Relaxed structures: I-42d CaGeN2(001) on P63mc ZnO(11-20)

1 cell of CaGeN2(001) on 1 of ZnO(11-20), with [010] along [0001]; the film is strained by +3.0% and −4.3% in the plane and +1.8% along its normal. The learned potential PET-MAD placed the film on the substrate, for up to three pairs of terminations. DFT then relaxed up to 6 Å on each side of the interface, with the rest of the substrate held and the rest of the film rigid, and the same atoms of each slab alone.

The interface (11 Ca, 11 Ge, 22 N, 28 O and 28 Zn atoms), relaxed in r2SCAN+rVV10:
100
Lattice="5.2019 0 0 0 5.5981 0 0 0 56" pbc="T T F"
O 3.242 0.98 7.302
O 0.642 4.628 7.304
Zn 5.065 0.711 7.548
Zn 2.465 4.895 7.55
O 0.631 1.843 8.924
Zn 2.601 1.911 8.873
Zn 0 3.692 8.871
O 3.232 3.761 8.922
O 3.218 0.95 10.52
O 0.618 4.651 10.521
Zn 5.193 0.916 10.554
Zn 2.592 4.683 10.555
O 0.627 1.866 12.143
Zn 2.603 1.866 12.143
Zn 0.002 3.732 12.143
O 3.228 3.732 12.143
Zn 0.002 0.933 13.759
O 3.228 0.933 13.759
O 0.627 4.665 13.759
Zn 2.603 4.665 13.759
O 0.627 1.866 15.375
Zn 2.603 1.866 15.375
Zn 0.002 3.732 15.375
O 3.228 3.732 15.375
Zn 0.002 0.933 16.991
O 3.228 0.933 16.991
O 0.627 4.665 16.991
Zn 2.603 4.665 16.991
O 0.627 1.866 18.607
Zn 2.603 1.866 18.607
Zn 0.002 3.732 18.607
O 3.228 3.732 18.607
Zn 0.002 0.933 20.223
O 3.228 0.933 20.223
O 0.627 4.665 20.223
Zn 2.603 4.665 20.223
O 0.627 1.866 21.839
Zn 2.603 1.866 21.839
Zn 0.002 3.732 21.839
O 3.228 3.732 21.839
O 0.621 4.676 23.442
Zn 2.591 4.679 23.428
O 3.226 0.939 23.459
Zn 5.201 0.941 23.462
O 3.225 3.715 25.004
Zn 5.189 3.727 25.046
O 0.623 1.863 25.096
Zn 2.602 1.862 25.083
Zn 2.591 4.643 26.609
O 0.623 4.67 26.638
O 3.219 0.911 26.698
Zn 5.195 0.927 26.698
O 3.251 3.65 28.115
Zn 0.017 3.854 28.326
Zn 2.672 1.806 28.35
O 0.621 1.859 28.388
N 0.418 4.859 29.94
Ge 0.113 1.045 29.991
N 3.475 1.249 30.084
Ca 2.764 4.426 30.094
N 0.965 1.993 31.336
Ge 2.657 1.43 31.733
Ca 0.247 4.011 32.057
N 2.16 5.384 32.56
N 3.636 2.586 32.822
Ca 0.285 1.306 33.604
Ge 2.881 4.077 33.654
N 4.193 5.042 34.537
N 1.551 3.185 34.58
Ca 2.874 1.33 35.499
Ge 0.273 4.128 35.491
N 4.581 2.731 36.383
N 1.167 5.526 36.383
Ge 0.273 1.329 37.272
Ca 2.874 4.128 37.266
N 4.171 0.381 38.176
N 1.574 2.278 38.178
Ge 2.873 1.329 39.088
Ca 0.273 4.129 39.096
N 3.768 2.727 39.98
N 1.98 5.53 39.98
Ca 0.273 1.329 40.863
Ge 2.874 4.128 40.869
N 1.57 3.18 41.773
N 4.175 5.077 41.775
Ca 2.874 1.33 42.693
Ge 0.273 4.128 42.685
N 4.582 2.733 43.583
N 1.168 5.532 43.561
Ca 2.866 4.129 44.45
Ge 0.281 1.327 44.463
N 4.19 0.391 45.39
N 1.597 2.264 45.352
Ge 2.884 1.321 46.29
Ca 0.21 4.098 46.339
N 3.711 2.745 47.207
N 2.068 5.558 47.261
Ge 2.493 3.893 48
Ca 0.264 1.356 48.3
N 0.993 3.383 48.698

The strained slab of I-42d CaGeN2(001) alone (11 Ca, 11 Ge and 22 N atoms), relaxed in r2SCAN+rVV10:
44
Lattice="5.2019 0 0 0 5.5981 0 0 0 33.6" pbc="T T F"
N 1.027 4.879 7.245
Ca 3.056 4.103 7.584
Ge 0.535 0.817 7.904
N 1.562 2.195 8.551
N 4.191 0.385 8.785
Ge 2.876 1.376 9.584
Ca 0.43 4.064 9.577
N 3.741 2.856 10.345
N 1.985 0.061 10.594
Ca 0.212 1.338 11.35
Ge 2.879 4.191 11.357
N 1.553 3.197 12.206
N 4.155 5.088 12.326
Ca 2.867 1.324 13.182
Ge 0.265 4.123 13.174
N 4.574 2.726 14.066
N 1.16 5.521 14.066
Ca 2.867 4.123 14.949
Ge 0.266 1.323 14.955
N 4.163 0.375 15.86
N 1.567 2.272 15.862
Ge 2.866 1.324 16.771
Ca 0.266 4.123 16.779
N 3.76 2.722 17.663
N 1.973 5.525 17.663
Ca 0.266 1.324 18.546
Ge 2.866 4.122 18.552
N 1.562 3.174 19.457
N 4.168 5.072 19.459
Ca 2.867 1.324 20.376
Ge 0.265 4.123 20.368
N 1.161 5.526 21.244
N 4.575 2.727 21.266
Ge 0.274 1.321 22.146
Ca 2.858 4.124 22.133
N 1.589 2.259 23.036
N 4.183 0.385 23.073
Ge 2.876 1.316 23.974
Ca 0.203 4.093 24.023
N 3.704 2.74 24.89
N 2.061 5.552 24.944
Ge 2.485 3.887 25.683
Ca 0.257 1.35 25.983
N 0.985 3.377 26.381
